Relaxed structures: I4/mmm In(101) on Im-3m Cs(110)

11 cells of In(101) on 4 of Cs(110), with [1-2-1] along [1-10]; the film is strained by +4.2% and −1.8% in the plane and −1.7% along its normal. The learned potential PET-MAD placed the film on the substrate, for up to three pairs of terminations. DFT then relaxed up to 6 Å on each side of the interface, with the rest of the substrate held and the rest of the film rigid, and the same atoms of each slab alone.

The interface (Cs12In55), relaxed in r2SCAN+rVV10:
67
Lattice="-7.1136 5.0301 0 -7.1136 -10.0602 0 0 0 35.84" pbc="T T F"
Cs -8.891 -5.031 6.798
Cs -10.669 -0.001 6.798
Cs -5.334 -0.001 6.798
Cs -7.112 5.029 6.798
Cs -5.335 -7.545 11.148
Cs -7.114 -2.515 11.148
Cs -1.778 -2.515 11.148
Cs -3.557 2.515 11.148
Cs -8.816 -5.085 15.392
Cs -3.552 -5.002 15.439
Cs -5.341 0.037 15.398
Cs -7.123 5.009 15.518
In -8.652 2.315 18.348
In -6.146 -6.291 18.355
In -11.214 -4.092 18.43
In -5.41 2.769 18.442
In -4.776 -2.933 18.528
In -3.298 0.092 18.598
In -9.341 -6.937 18.659
In -7.935 -3.487 18.687
In -6.87 -0.363 18.737
In -10.059 -0.967 18.885
In -7.243 -9.469 19.049
In -11.115 -5.834 21.112
In -7.802 -5.472 21.132
In -4.654 -4.814 21.15
In -3.213 -1.732 21.145
In -5.141 1.01 21.14
In -5.666 -7.945 21.201
In -8.501 0.602 21.21
In -7.138 3.541 21.177
In -9.085 -8.547 21.326
In -9.662 -2.787 21.266
In -6.446 -2.134 21.257
In -10.671 -7.491 23.823
In -7.437 -7.034 23.823
In -12.611 -4.747 23.823
In -9.377 -4.29 23.823
In -6.144 -3.833 23.823
In -2.91 -3.375 23.823
In -11.317 -1.546 23.823
In -8.084 -1.089 23.823
In -4.851 -0.632 23.823
In -1.617 -0.175 23.823
In -6.791 2.112 23.823
In -7.224 -8.987 26.405
In -9.164 -6.244 26.405
In -5.931 -5.786 26.405
In -11.104 -3.5 26.405
In -7.871 -3.043 26.405
In -4.637 -2.586 26.405
In -9.811 -0.299 26.405
In -6.577 0.158 26.405
In -3.344 0.616 26.405
In -8.518 2.902 26.405
In -5.284 3.359 26.405
In -8.963 -8.181 29.085
In -5.729 -7.724 29.085
In -10.903 -5.438 29.085
In -7.669 -4.98 29.085
In -4.436 -4.523 29.085
In -9.61 -2.236 29.085
In -6.376 -1.779 29.085
In -3.143 -1.322 29.085
In -8.316 0.964 29.085
In -5.083 1.422 29.085
In -7.023 4.165 29.085

The strained slab of I4/mmm In(101) alone (In55), relaxed in r2SCAN+rVV10:
55
Lattice="-7.1136 5.0301 0 -7.1136 -10.0602 0 0 0 24" pbc="T T F"
In -7.325 -9.595 6.761
In -9.265 -6.854 6.763
In -6.032 -6.396 6.765
In -11.203 -4.107 6.76
In -7.97 -3.65 6.76
In -4.737 -3.198 6.763
In -9.91 -0.908 6.76
In -6.676 -0.45 6.762
In -3.444 0.005 6.763
In -8.617 2.293 6.76
In -5.384 2.754 6.761
In -5.842 -8.239 9.387
In -11.014 -5.947 9.386
In -7.781 -5.487 9.386
In -4.548 -5.035 9.388
In -9.723 -2.745 9.386
In -6.489 -2.288 9.386
In -3.256 -1.833 9.387
In -8.428 0.455 9.386
In -5.193 0.914 9.386
In -1.96 1.369 9.387
In -7.136 3.653 9.386
In -7.567 -7.356 11.99
In -12.74 -5.07 11.99
In -9.507 -4.612 11.99
In -6.273 -4.155 11.99
In -3.04 -3.698 11.99
In -11.447 -1.869 11.99
In -8.213 -1.411 11.99
In -4.98 -0.954 11.99
In -1.746 -0.497 11.99
In -6.92 1.789 11.99
In -3.687 2.247 11.99
In -7.354 -9.31 14.572
In -9.294 -6.566 14.572
In -6.06 -6.109 14.572
In -11.234 -3.822 14.572
In -8 -3.365 14.572
In -4.767 -2.908 14.572
In -9.94 -0.621 14.572
In -6.707 -0.164 14.572
In -3.473 0.293 14.572
In -8.647 2.579 14.572
In -5.413 3.037 14.572
In -9.092 -8.504 17.252
In -5.859 -8.046 17.252
In -11.032 -5.76 17.252
In -7.799 -5.303 17.252
In -4.565 -4.845 17.252
In -9.739 -2.559 17.252
In -6.505 -2.102 17.252
In -3.272 -1.644 17.252
In -8.446 0.642 17.252
In -5.212 1.099 17.252
In -7.152 3.843 17.252
